Relaxed surfaces of Al3Au2Pb (P4/nmm)

Miller indices refer to the conventional cell with roughly a = 4.3 Å, c = 12.9 Å. A slab's termination, or an adsorbate's site, needn't be the most stable one. Unless it was free, the lattice is the bulk crystal's, which may come from another functional.

A (001) slab (6 Al, 4 Au and 2 Pb atoms), relaxed in RPBE:
12
Lattice="4.2897 0 0 0 4.2897 0 0 0 26.0832" pbc="T T F"
Pb 2.145 0 7.3
Au 0 2.145 8.503
Al 0 0 9.967
Al 2.145 2.145 9.967
Au 2.145 0 11.528
Al 0 0 13.042
Al 2.145 2.145 13.042
Au 0 2.145 14.555
Al 0 0 16.116
Al 2.145 2.145 16.116
Au 2.145 0 17.58
Pb 0 2.145 18.783

A (001) slab with O added as an adsorbate (12 Al, 8 Au, 1 O and 4 Pb atoms), relaxed in RPBE with the first 14 atoms held:
25
Lattice="4.2897 4.2897 0 -4.2897 4.2897 0 0 0 26.0832" pbc="T T F"
Pb -2.145 4.29 6.05
Pb 2.145 4.29 6.05
Au 0 2.145 7.253
Au 0 6.434 7.253
Al 0 0 8.717
Al -2.145 2.145 8.717
Al 2.145 2.145 8.717
Al 0 4.29 8.717
Au -2.145 4.29 10.278
Au 2.145 4.29 10.278
Al 0 0 11.792
Al -2.145 2.145 11.792
Al 2.145 2.145 11.792
Al 0 4.29 11.792
Au -0.004 2.148 13.288
Au -0.004 6.431 13.288
Al 2.139 2.154 14.839
Al -0.021 4.29 14.803
Al 4.239 4.29 14.847
Al 2.139 6.425 14.839
Au -2.217 4.29 16.244
Au 2.071 4.29 16.334
Pb -0.22 2.498 17.839
Pb -0.22 6.081 17.839
O -1.455 4.29 18.497

A (001) slab with O added as an adsorbate (12 Al, 8 Au, 1 O and 4 Pb atoms), relaxed in RPBE with the first 14 atoms held:
25
Lattice="4.2897 4.2897 0 -4.2897 4.2897 0 0 0 26.0832" pbc="T T F"
Pb -2.145 4.29 6.05
Pb 2.145 4.29 6.05
Au 0 2.145 7.253
Au 0 6.434 7.253
Al 0 0 8.717
Al -2.145 2.145 8.717
Al 2.145 2.145 8.717
Al 0 4.29 8.717
Au -2.145 4.29 10.278
Au 2.145 4.29 10.278
Al 0 0 11.792
Al -2.145 2.145 11.792
Al 2.145 2.145 11.792
Al 0 4.29 11.792
Au 0 2.136 13.31
Au 0 6.446 13.314
Al 0 0.007 14.841
Al -2.143 2.163 14.824
Al 2.143 2.163 14.824
Al 0 4.29 14.835
Au -2.155 4.311 16.243
Au 2.155 4.311 16.243
Pb 0 1.706 17.927
Pb 0 6.829 17.858
O 0 8.534 19.208

A (001) slab (12 Al, 8 Au and 4 Pb atoms), relaxed in RPBE with the first 14 atoms held:
24
Lattice="4.2897 4.2897 0 -4.2897 4.2897 0 0 0 26.0832" pbc="T T F"
Pb -2.145 4.29 6.05
Pb 2.145 4.29 6.05
Au 0 2.145 7.253
Au 0 6.434 7.253
Al 0 0 8.717
Al -2.145 2.145 8.717
Al 2.145 2.145 8.717
Al 0 4.29 8.717
Au -2.145 4.29 10.278
Au 2.145 4.29 10.278
Al 0 0 11.792
Al -2.145 2.145 11.792
Al 2.145 2.145 11.792
Al 0 4.29 11.792
Au 0 2.146 13.308
Au 0 6.434 13.308
Al -2.146 2.145 14.855
Al 2.144 2.145 14.855
Al -0.002 4.29 14.858
Al 4.289 4.29 14.852
Au -2.15 4.29 16.318
Au 2.148 4.29 16.316
Pb -0.002 2.148 17.523
Pb -0.002 6.431 17.523
